Relaxed surfaces of La4Mg3Ni2 (P2/m)

Miller indices refer to the conventional cell with roughly a = 7.9 Å, b = 3.8 Å, c = 8.6 Å, beta = 109.5°. A slab's termination, or an adsorbate's site, needn't be the most stable one. Unless it was free, the lattice is the bulk crystal's, which may come from another functional.

A (001) slab with La4MgNi2 beyond the crystal's formula (8 La, 4 Mg and 4 Ni atoms), relaxed in r2SCAN:
16
Lattice="3.7881 0 0 0 7.9343 0 0 0 28.3193" pbc="T T F"
La 0 1.612 7.85
La 0 5.307 8.741
Ni 1.894 2.907 9.294
Mg 1.894 0.004 10.099
Ni 1.894 5.021 10.816
La 0 2.625 11.506
La 0 6.342 12.397
Mg 1.894 0.944 14.08
Mg 1.894 4.048 14.239
La 0 6.585 15.922
La 0 2.368 16.813
Ni 1.894 7.907 17.503
Mg 1.894 4.989 18.22
Ni 1.894 2.086 19.025
La 0 7.62 19.578
La 0 3.38 20.469

A (001) slab with La2MgNi2 beyond the crystal's formula (14 La, 10 Mg and 8 Ni atoms), relaxed in r2SCAN:
32
Lattice="7.5762 0 0 0 7.9343 0 0 0 28.3193" pbc="T T F"
La 3.788 1.719 7.903
Mg 0 1.417 8.157
La 0 5.067 8.661
La 3.788 5.309 8.806
Ni 1.879 2.835 9.35
Ni 5.697 2.835 9.35
Mg 1.865 7.92 10.062
Mg 5.711 7.92 10.062
Ni 1.872 5.003 10.759
Ni 5.704 5.003 10.759
La 0 2.627 11.495
La 3.788 2.625 11.521
La 0 6.329 12.415
La 3.788 6.375 12.375
Mg 1.893 0.942 14.084
Mg 5.683 0.942 14.084
Mg 1.893 4.051 14.235
Mg 5.683 4.051 14.235
La 0 6.598 15.904
La 3.788 6.552 15.944
La 0 2.366 16.824
La 3.788 2.368 16.799
Ni 1.872 7.924 17.56
Ni 5.704 7.924 17.56
Mg 1.865 5.007 18.258
Mg 5.711 5.007 18.258
Ni 1.879 2.158 18.969
Ni 5.697 2.158 18.969
La 3.788 7.618 19.513
La 0 7.86 19.658
Mg 0 3.576 20.162
La 3.788 3.274 20.416

A (001) slab with Mg3Ni2 beyond the crystal's formula (12 La, 12 Mg and 8 Ni atoms), relaxed in r2SCAN:
32
Lattice="7.5762 0 0 0 7.9343 0 0 0 28.3193" pbc="T T F"
La 3.788 1.955 7.877
Mg 0 1.442 8.273
La 0 5.096 8.779
Mg 3.788 5.089 9.162
Ni 1.9 2.838 9.446
Ni 5.676 2.838 9.446
Mg 2.002 7.832 9.96
Mg 5.574 7.832 9.96
Ni 1.829 4.923 10.9
Ni 5.748 4.923 10.9
La 0 2.531 11.543
La 3.788 2.539 11.556
La 3.788 6.314 12.35
La 0 6.394 12.402
Mg 1.89 4.073 14.148
Mg 5.686 4.073 14.148
Mg 1.89 0.92 14.172
Mg 5.686 0.92 14.172
La 0 6.533 15.918
La 3.788 6.613 15.969
La 0 2.462 16.776
La 3.788 2.454 16.763
Ni 1.829 0.07 17.419
Ni 5.748 0.07 17.419
Mg 2.002 5.095 18.359
Mg 5.574 5.095 18.359
Ni 1.9 2.155 18.873
Ni 5.676 2.155 18.873
Mg 3.788 7.838 19.157
La 0 7.831 19.54
Mg 0 3.55 20.046
La 3.788 3.037 20.442

A (001) slab with La6Mg2Ni2 beyond the crystal's formula (14 La, 8 Mg and 6 Ni atoms), relaxed in r2SCAN:
28
Lattice="3.7881 0 0 0 15.8686 0 0 0 28.3193" pbc="T T F"
La 0 9.238 7.877
La 0 12.913 8.651
La 0 5.335 9.008
Ni 1.894 10.66 9.284
Mg 1.894 15.777 9.845
Mg 1.894 7.916 10.253
Ni 1.894 12.941 10.641
Ni 1.894 4.84 10.962
La 0 10.534 11.519
La 0 2.585 11.589
La 0 14.372 12.213
La 0 6.307 12.508
Mg 1.894 0.972 14.082
Mg 1.894 8.836 14.123
Mg 1.894 4.021 14.237
Mg 1.894 12.025 14.196
La 0 14.554 15.812
La 0 6.489 16.106
La 0 2.408 16.73
La 0 10.327 16.8
Ni 1.894 0.153 17.357
Ni 1.894 7.92 17.678
Mg 1.894 12.945 18.066
Mg 1.894 5.085 18.474
Ni 1.894 10.202 19.035
La 0 15.527 19.312
La 0 7.948 19.668
La 0 11.623 20.442

A (001) slab with La2MgNi2 beyond the crystal's formula (14 La, 10 Mg and 8 Ni atoms), relaxed in r2SCAN:
32
Lattice="7.5762 0 0 0 7.9343 0 0 0 28.3193" pbc="T T F"
La 0 1.937 7.762
La 3.788 1.54 7.923
La 3.788 5.16 8.805
Mg 0 5.096 9.184
Ni 1.905 2.87 9.339
Ni 5.672 2.87 9.339
Mg 1.715 7.819 9.955
Mg 5.861 7.819 9.955
Ni 1.928 4.828 11.012
Ni 5.648 4.828 11.012
La 3.788 2.447 11.528
La 0 2.562 11.578
La 3.788 6.363 12.309
La 0 6.309 12.451
Mg 1.95 4.078 14.118
Mg 5.626 4.078 14.118
Mg 1.95 0.915 14.201
Mg 5.626 0.915 14.201
La 0 6.618 15.869
La 3.788 6.564 16.01
La 0 2.43 16.741
La 3.788 2.546 16.791
Ni 1.928 0.165 17.307
Ni 5.648 0.165 17.307
Mg 1.715 5.108 18.364
Mg 5.861 5.108 18.364
Ni 1.905 2.123 18.981
Ni 5.672 2.123 18.981
Mg 0 7.831 19.135
La 3.788 7.767 19.514
La 3.788 3.453 20.397
La 0 3.056 20.557

A (012) slab (16 La, 12 Mg and 8 Ni atoms), relaxed in r2SCAN+rVV10:
36
Lattice="7.9058 0 0 -2.9274 11.0278 0 0 0 24.9967" pbc="T T F"
La 2.593 3.519 8.028
La -1.282 9.198 8.088
Ni 2.814 0.715 8.238
La 6.347 4.071 8.398
Mg 0.193 1.153 8.475
Mg 4.05 6.783 8.595
Mg 0.979 6.665 8.658
La 2.262 10.091 8.783
Ni 4.607 2.146 9.153
Ni 0.059 9.072 10.384
La 2.569 1.016 10.877
Mg 0.848 4.246 10.945
Mg 4.917 9.718 10.919
Mg 4.073 4.256 10.967
La -1.447 6.776 11.016
La 6.324 1.701 11.305
Ni 2.057 10.312 11.601
La 2.397 7.463 11.658
La -0.345 9.443 13.339
Ni -0.006 6.594 13.396
La 6.56 4.177 13.692
Mg 0.905 1.622 14.03
La 3.498 10.13 13.98
Mg 4.13 1.632 14.051
La 2.41 4.862 14.12
Mg 5.04 7.188 14.078
Ni 1.993 7.834 14.612
Ni 0.372 3.732 15.844
La -0.211 6.815 16.213
Mg 1.072 10.241 16.338
Mg -1.999 10.123 16.401
Mg 4.786 4.725 16.522
La 6.537 1.807 16.598
Ni 2.165 5.163 16.759
La 3.333 7.708 16.908
La 2.385 2.359 16.968

A (001) slab (24 La, 18 Mg and 12 Ni atoms), relaxed in r2SCAN+rVV10:
54
Lattice="3.768 0 0 0 15.8117 0 0 0 39.9309" pbc="T T F"
Mg 1.884 11.763 8.068
Mg 1.884 14.849 8.369
La 0 1.764 9.499
La 0 9.217 9.574
La 0 5.254 10.638
La 0 12.989 10.621
Ni 1.884 10.629 11.011
Ni 1.884 2.891 11.092
Mg 1.884 0.006 11.661
Mg 1.884 7.837 11.967
Ni 1.884 4.845 12.745
Ni 1.884 12.643 12.85
La 0 2.519 13.318
La 0 10.421 13.3
La 0 14.297 14.123
La 0 6.257 14.248
Mg 1.884 0.895 15.938
Mg 1.884 8.809 15.879
Mg 1.884 11.97 15.857
Mg 1.884 3.993 16.031
La 0 6.541 17.68
La 0 14.415 17.68
La 0 10.289 18.489
La 0 2.315 18.582
Ni 1.884 8.014 19.098
Ni 1.884 0.007 19.162
Mg 1.884 4.978 19.965
Mg 1.884 12.884 19.965
Ni 1.884 1.943 20.833
Ni 1.884 9.95 20.769
La 0 7.642 21.349
La 0 15.48 21.442
La 0 3.416 22.251
La 0 11.353 22.251
Mg 1.884 5.964 23.9
Mg 1.884 9.062 23.993
Mg 1.884 1.148 24.052
Mg 1.884 13.799 24.074
La 0 3.7 25.683
La 0 11.472 25.808
La 0 7.438 26.612
La 0 15.347 26.631
Ni 1.884 13.125 27.081
Ni 1.884 5.111 27.186
Mg 1.884 2.12 27.964
Mg 1.884 9.951 28.27
Ni 1.884 7.066 28.839
Ni 1.884 15.14 28.92
La 0 4.703 29.293
La 0 12.779 29.31
La 0 0.74 30.357
La 0 8.193 30.432
Mg 1.884 10.92 31.562
Mg 1.884 14.006 31.863

A (100) slab (16 La, 12 Mg and 8 Ni atoms), relaxed in r2SCAN+rVV10:
36
Lattice="3.768 0 0 0 17.1337 0 0 0 30.4999" pbc="T T F"
Mg 1.884 16.322 8.15
La 0 2.319 8.491
La 0 11.342 8.555
Mg 1.884 4.969 9.954
Mg 1.884 13.769 10.086
Ni 1.884 10.73 10.334
Ni 1.884 2.077 10.365
La 0 8.223 10.752
La 0 16.751 10.965
La 0 3.224 12.323
La 0 11.737 12.314
Ni 1.884 9.348 12.59
Ni 1.884 1.009 12.798
Mg 1.884 6.205 12.923
Mg 1.884 14.702 13.056
La 0 8.55 14.541
La 0 0.02 14.615
Mg 1.884 2.706 15.226
Mg 1.884 11.264 15.274
La 0 13.95 15.885
La 0 5.42 15.959
Mg 1.884 16.402 17.444
Mg 1.884 7.765 17.576
Ni 1.884 12.961 17.702
Ni 1.884 4.622 17.91
La 0 2.233 18.186
La 0 10.746 18.177
La 0 14.353 19.535
La 0 5.747 19.748
Ni 1.884 11.892 20.135
Ni 1.884 3.24 20.166
Mg 1.884 0.201 20.414
Mg 1.884 9.001 20.546
La 0 2.628 21.945
La 0 11.651 22.009
Mg 1.884 14.782 22.35

A (10-1) slab (16 La, 12 Mg and 8 Ni atoms), relaxed in r2SCAN+rVV10:
36
Lattice="3.768 0 0 0 18.9322 0 0 0 29.0883" pbc="T T F"
Mg 1.884 0.371 7.808
Mg 1.884 3.703 8.985
Mg 1.884 13.549 9.276
La 0 16.577 9.415
La 0 6.862 9.658
La 0 10.499 10.144
La 0 1.177 10.414
Ni 1.884 18.139 10.982
Ni 1.884 8.7 11.066
Ni 1.884 15.625 11.375
Ni 1.884 6.271 11.791
La 0 4.197 11.955
La 0 13.672 12
Mg 1.884 10.858 13.004
La 0 17.365 13.114
Mg 1.884 1.445 13.25
La 0 7.994 13.26
Mg 1.884 5.294 14.503
Mg 1.884 14.788 14.585
La 0 12.088 15.828
Mg 1.884 18.638 15.838
La 0 2.718 15.974
Mg 1.884 9.224 16.084
La 0 6.41 17.088
La 0 15.885 17.134
Ni 1.884 13.812 17.297
Ni 1.884 4.458 17.713
Ni 1.884 11.382 18.022
Ni 1.884 1.943 18.106
La 0 18.905 18.674
La 0 9.584 18.944
La 0 13.221 19.43
La 0 3.505 19.673
Mg 1.884 6.534 19.813
Mg 1.884 16.379 20.104
Mg 1.884 0.78 21.28

A (10-1) slab (24 La, 18 Mg and 12 Ni atoms), relaxed in r2SCAN+rVV10:
54
Lattice="3.768 0 0 0 18.9322 0 0 0 35.8125" pbc="T T F"
Mg 1.884 0.346 7.898
Mg 1.884 3.682 8.965
Mg 1.884 13.529 9.249
La 0 16.561 9.437
La 0 6.857 9.627
La 0 10.493 10.166
La 0 1.194 10.494
Ni 1.884 18.127 10.943
Ni 1.884 8.695 11.065
Ni 1.884 15.636 11.432
Ni 1.884 6.249 11.753
La 0 4.19 11.908
La 0 13.677 11.969
Mg 1.884 10.863 13.043
La 0 17.417 13.13
La 0 7.96 13.227
Mg 1.884 1.555 13.366
Mg 1.884 5.196 14.486
Mg 1.884 14.799 14.523
Mg 1.884 9.271 15.948
La 0 12.184 15.884
Mg 1.884 18.666 15.886
La 0 2.735 16.147
La 0 6.414 17.018
La 0 15.895 17.039
Ni 1.884 13.885 17.383
Ni 1.884 4.471 17.691
Ni 1.884 11.453 18.122
Ni 1.884 2.04 18.43
La 0 0.03 18.774
La 0 9.51 18.794
La 0 13.19 19.666
La 0 3.741 19.929
Mg 1.884 6.654 19.865
Mg 1.884 16.191 19.926
Mg 1.884 1.126 21.29
Mg 1.884 10.729 21.327
Mg 1.884 14.37 22.447
La 0 7.965 22.586
La 0 17.44 22.682
Mg 1.884 5.061 22.77
La 0 2.247 23.843
La 0 11.734 23.905
Ni 1.884 9.676 24.059
Ni 1.884 0.288 24.38
Ni 1.884 7.23 24.747
Ni 1.884 16.729 24.87
La 0 14.731 25.319
La 0 5.432 25.646
La 0 9.068 26.185
La 0 18.296 26.376
Mg 1.884 2.396 26.564
Mg 1.884 12.243 26.847
Mg 1.884 15.578 27.914

A (001) slab (8 La, 6 Mg and 4 Ni atoms), relaxed in r2SCAN+rVV10 with the first 7 atoms held:
18
Lattice="3.768 0 0 0 7.9058 0 0 0 30.0657" pbc="T T F"
Mg 1.884 0 11.914
Ni 1.884 4.934 12.722
La 0 2.623 13.345
La 0 6.337 14.195
Mg 1.884 0.924 15.871
Mg 1.884 4.055 16.009
La 0 6.548 17.685
Mg 1.884 3.864 7.879
Mg 1.884 7.039 8.002
La 0 1.564 9.637
La 0 5.272 10.495
Ni 1.884 2.912 11.108
La 0 2.36 18.562
Ni 1.884 7.871 19.256
Mg 1.884 4.972 19.978
Ni 1.884 2.073 20.768
La 0 7.59 21.342
La 0 3.37 22.219

A (21-1) slab (16 La, 12 Mg and 8 Ni atoms), relaxed in r2SCAN+rVV10 with the first 18 atoms held:
36
Lattice="9.3589 0 0 -3.8519 9.4322 0 0 0 24.9976" pbc="T T F"
Ni 1.607 4.702 10.537
La -0.41 2.438 10.821
Mg 5.485 1.531 10.852
La 1.537 7.424 11.06
Mg 4.748 8.37 11.14
La -1.399 9.316 11.221
Mg -1.495 5.777 11.429
La 4.4 4.869 11.46
Ni 2.383 2.605 11.744
Ni 3.124 6.827 13.254
La 1.107 4.563 13.538
Mg 7.002 3.655 13.569
La 6.906 0.117 13.777
Mg 0.759 1.062 13.857
La 3.97 2.008 13.938
Mg 0.022 7.902 14.146
La 5.917 6.994 14.176
Ni 3.9 4.73 14.461
La 7.502 0.373 8.153
Ni -0.361 2.577 8.252
La 0.089 5.328 8.345
Mg 0.298 8.863 8.273
Mg 3.379 6.174 8.521
La -2.794 7.355 8.45
Mg 6.438 3.72 8.727
La 2.727 2.68 8.82
Ni 0.663 0.411 9.162
Ni 4.844 9.021 15.835
La 2.78 6.752 16.178
Mg -0.931 5.712 16.271
La 8.3 2.077 16.548
Mg 2.128 3.258 16.477
Mg 5.209 0.57 16.724
La 5.417 4.105 16.653
Ni 5.868 6.855 16.746
La -1.995 9.059 16.844

A (21-2) slab (20 La, 15 Mg and 10 Ni atoms), relaxed in r2SCAN+rVV10:
45
Lattice="9.4661 0 0 -4.1579 10.0998 0 0 0 27.6078" pbc="T T F"
La 0.985 2.269 8.063
Mg -0.739 9.844 8.235
La -1.598 6.052 8.82
Mg 5.615 8.905 8.793
La 6.827 0.981 8.973
Ni 6.086 3.602 9.073
La 4.161 5.601 9.237
Ni -0.937 3.189 9.376
Mg 1.345 7.915 9.771
Mg 3.827 2.318 10.147
La 1.107 4.603 10.762
Ni 6.107 6.599 10.93
Mg 0.104 1.353 11.163
La -1.557 9.013 11.293
La 6.803 3.697 11.618
Ni -0.91 6.129 11.683
La 4.172 8.365 11.844
Mg 5.565 0.464 12.219
Mg 3.905 5.095 12.702
La 1.143 7.325 13.301
Ni -3.3 9.582 13.429
La 2.621 1.846 13.624
Mg 0 4.217 13.804
La -2.621 6.589 13.984
Ni -0.858 8.953 14.179
La 8.323 1.109 14.307
Mg 5.561 3.339 14.906
Mg 3.901 7.97 15.389
La 5.294 0.069 15.764
Ni 0.91 2.305 15.925
La 2.663 4.737 15.99
La -2.601 9.521 16.315
Mg -0.104 7.081 16.445
Ni 3.359 1.835 16.678
La -1.107 3.832 16.846
Mg 5.639 6.116 17.461
Mg 8.121 0.519 17.837
Ni 0.937 5.246 18.232
La 5.305 2.833 18.371
Ni 3.38 4.833 18.535
La 2.639 7.453 18.634
La 1.598 2.382 18.787
Mg -0.307 9.629 18.815
Mg -3.419 8.691 19.373
La -0.985 6.166 19.545

A (112) slab (20 La, 15 Mg and 10 Ni atoms), relaxed in r2SCAN+rVV10:
45
Lattice="8.7579 0 0 0.5997 11.394 0 0 0 26.6084" pbc="T T F"
La 7.629 2.199 7.946
Mg 9.117 10.125 8.1
La 1.541 6.735 8.339
La 3.196 0.162 8.432
Ni 8.691 4.704 8.402
Mg 2.356 3.415 8.476
Ni 4.85 2.321 8.911
La 5.603 4.953 9.104
Mg 4.745 8.403 9.48
Mg 7.646 7.644 10.251
La 6.846 11.232 10.449
Ni 6.765 2.804 10.563
Mg 0.77 1.112 10.671
La 0.289 4.434 10.936
La 1.882 9.247 10.894
Ni 4.062 10.995 11.067
La 3.925 2.619 11.547
Mg 3.264 6.23 11.494
Mg 6.076 5.255 12.466
La 5.377 8.8 12.856
Ni 5.204 0.315 13.038
La 7.358 2.105 13.2
Mg 8.547 10.191 13.304
La 0.379 6.882 13.408
Ni 2.532 8.672 13.57
La 2.36 0.187 13.752
Mg 1.66 3.733 14.143
Mg 4.472 2.757 15.115
La 3.811 6.368 15.062
Ni 4.274 9.386 15.541
La 7.447 4.553 15.673
La 6.454 11.134 15.715
Mg 6.966 7.875 15.937
Ni 0.972 6.183 16.046
La 1.49 9.149 16.159
Mg 0.091 1.343 16.357
Mg 2.992 0.584 17.129
La 2.133 4.034 17.504
Ni 2.887 6.666 17.698
Mg 5.381 5.572 18.132
Ni 7.804 4.283 18.206
La 4.54 8.825 18.177
La 6.196 2.252 18.269
Mg 7.977 10.256 18.509
La 8.866 6.788 18.662

A (100) slab (8 La, 6 Mg and 4 Ni atoms), relaxed in r2SCAN+rVV10 with the first 7 atoms held:
18
Lattice="3.768 0 0 0 8.5669 0 0 0 29.8044" pbc="T T F"
La 0 3.15 12.296
Ni 1.884 0.927 12.733
Mg 1.884 6.105 13.03
La 0 0.022 14.554
Mg 1.884 2.702 15.25
La 0 5.381 15.946
Mg 1.884 7.865 17.47
Mg 1.884 7.823 8.07
La 0 2.397 8.468
Mg 1.884 5.072 9.968
Ni 1.884 2.036 10.32
La 0 8.126 10.878
Ni 1.884 4.579 17.838
La 0 2.248 18.2
La 0 5.829 19.632
Ni 1.884 3.362 20.151
Mg 1.884 0.384 20.483
La 0 2.883 21.949

A (10-1) slab (8 La, 6 Mg and 4 Ni atoms), relaxed in r2SCAN+rVV10 with the first 7 atoms held:
18
Lattice="3.768 0 0 0 9.4661 0 0 0 27.7928" pbc="T T F"
La 0 7.905 11.77
Mg 1.884 1.457 11.953
Mg 1.884 5.308 13.249
Mg 1.884 9.159 14.544
La 0 2.712 14.727
La 0 6.422 15.783
Ni 1.884 4.432 16.201
Mg 1.884 4.046 7.938
La 0 6.991 8.166
La 0 1.109 9.013
Ni 1.884 8.683 9.706
Ni 1.884 6.171 10.127
La 0 4.167 10.693
Ni 1.884 2.048 17.043
La 0 0.075 17.427
La 0 3.738 18.381
Mg 1.884 6.926 18.72
Mg 1.884 1.065 19.966

A (10-2) slab (24 La, 18 Mg and 12 Ni atoms), relaxed in r2SCAN+rVV10:
54
Lattice="3.768 0 0 0 30.386 0 0 0 28.2086" pbc="T T F"
Mg 1.884 0.184 7.964
La 0 27.46 8.322
La 0 12.121 8.426
La 0 8.563 8.939
La 0 23.824 9.09
Mg 1.884 5.652 9.231
Mg 1.884 20.802 9.326
Ni 1.884 10.431 9.786
Ni 1.884 25.662 9.828
Mg 1.884 2.773 10.337
Ni 1.884 28.19 10.296
Ni 1.884 13.001 10.444
La 0 15.08 10.439
La 0 30.246 10.667
Mg 1.884 18.11 10.97
Mg 1.884 8.252 11.713
La 0 11.293 11.933
Mg 1.884 23.572 11.915
La 0 26.517 11.935
La 0 5.377 12.163
La 0 20.695 12.248
Mg 1.884 14.041 13.111
Mg 1.884 29.238 13.299
La 0 1.919 13.419
La 0 17.041 13.655
Ni 1.884 3.843 14.097
Ni 1.884 6.414 14.127
Ni 1.884 19.052 14.081
Ni 1.884 21.623 14.112
La 0 8.424 14.553
La 0 23.547 14.79
Mg 1.884 26.614 14.91
Mg 1.884 11.425 15.097
La 0 4.77 15.961
La 0 20.089 16.045
Mg 1.884 1.894 16.293
La 0 14.172 16.276
La 0 29.335 16.274
Mg 1.884 17.214 16.496
Mg 1.884 7.355 17.239
La 0 25.605 17.542
La 0 10.386 17.769
Ni 1.884 12.465 17.765
Mg 1.884 22.693 17.872
Ni 1.884 27.661 17.913
Ni 1.884 15.034 18.423
Ni 1.884 30.189 18.381
Mg 1.884 4.664 18.882
Mg 1.884 19.813 18.977
La 0 1.641 19.119
La 0 16.903 19.27
La 0 13.344 19.783
La 0 28.391 19.886
Mg 1.884 25.281 20.245

A (10-2) slab (40 La, 30 Mg and 20 Ni atoms), relaxed in r2SCAN+rVV10:
90
Lattice="3.768 0 0 0 30.386 0 0 0 36.5876" pbc="T T F"
Mg 1.884 0.256 8.148
La 0 12.088 8.323
La 0 27.576 8.353
La 0 8.521 8.927
La 0 23.963 9.042
Mg 1.884 5.652 9.389
Mg 1.884 21.04 9.486
Ni 1.884 10.389 9.708
Ni 1.884 25.735 9.846
Ni 1.884 12.945 10.332
Ni 1.884 28.211 10.335
Mg 1.884 2.765 10.427
La 0 15.033 10.39
Mg 1.884 18.192 10.721
La 0 30.222 10.849
Mg 1.884 8.225 11.704
La 0 11.253 11.848
Mg 1.884 23.557 11.798
La 0 26.537 12.003
La 0 5.325 12.317
La 0 20.644 12.394
Mg 1.884 13.987 13.073
La 0 17.018 13.328
La 0 1.924 13.438
Mg 1.884 29.269 13.557
Ni 1.884 18.96 14.019
Ni 1.884 3.759 14.218
Ni 1.884 6.259 14.446
Ni 1.884 21.508 14.543
La 0 8.308 14.596
La 0 23.579 14.696
Mg 1.884 11.345 14.904
Mg 1.884 26.566 15.072
Mg 1.884 16.92 16.079
La 0 19.879 16.119
Mg 1.884 1.675 16.189
La 0 4.677 16.194
La 0 13.983 16.203
La 0 29.129 16.564
Mg 1.884 7.348 17.325
Mg 1.884 22.529 17.378
La 0 10.364 17.588
La 0 25.538 17.747
Ni 1.884 12.382 17.894
Ni 1.884 14.918 18.32
Ni 1.884 27.525 18.268
Ni 1.884 30.061 18.694
La 0 16.905 18.84
La 0 1.692 19
Mg 1.884 19.913 19.21
Mg 1.884 4.709 19.263
La 0 13.313 20.024
La 0 7.379 20.393
Mg 1.884 10.382 20.399
La 0 28.46 20.385
La 0 22.564 20.468
Mg 1.884 25.523 20.508
Mg 1.884 15.876 21.516
Mg 1.884 0.711 21.684
La 0 18.863 21.892
La 0 3.748 21.992
Ni 1.884 20.935 22.045
Ni 1.884 5.798 22.142
Ni 1.884 8.297 22.369
Ni 1.884 23.482 22.568
Mg 1.884 13.174 23.031
La 0 10.132 23.149
La 0 25.425 23.26
Mg 1.884 28.456 23.515
La 0 21.799 24.194
La 0 6.732 24.27
La 0 15.905 24.585
La 0 0.804 24.74
Mg 1.884 18.885 24.79
Mg 1.884 3.831 24.883
La 0 12.221 25.738
Mg 1.884 24.251 25.867
Mg 1.884 9.291 26.161
La 0 27.41 26.198
Ni 1.884 14.232 26.253
Ni 1.884 29.497 26.256
Ni 1.884 16.707 26.742
Ni 1.884 1.668 26.879
Mg 1.884 21.402 27.102
Mg 1.884 6.405 27.199
La 0 18.479 27.546
La 0 3.535 27.661
La 0 14.866 28.234
La 0 30.355 28.264
Mg 1.884 11.8 28.44

A (20-1) slab (12 La, 9 Mg and 6 Ni atoms), relaxed in r2SCAN+rVV10 with the first 11 atoms held:
27
Lattice="3.768 0 0 0 16.2325 0 0 0 27.6355" pbc="T T F"
La 0 10.679 11.741
La 0 14.169 11.973
La 0 6.865 12.318
Ni 1.884 9.041 12.947
Mg 1.884 4.042 13.402
Mg 1.884 0 13.818
Mg 1.884 12.191 14.234
Ni 1.884 7.191 14.689
La 0 9.368 15.318
La 0 2.064 15.662
La 0 5.553 15.894
La 0 3.221 7.81
La 0 15.841 8.64
Ni 1.884 1.888 9.17
Mg 1.884 12.791 9.505
Mg 1.884 8.256 9.862
Mg 1.884 4.688 10.263
Ni 1.884 15.966 10.747
La 0 1.903 11.464
La 0 14.33 16.171
Ni 1.884 0.266 16.888
Mg 1.884 11.544 17.373
Mg 1.884 7.977 17.773
Mg 1.884 3.442 18.131
Ni 1.884 14.345 18.466
La 0 0.392 18.995
La 0 13.012 19.826
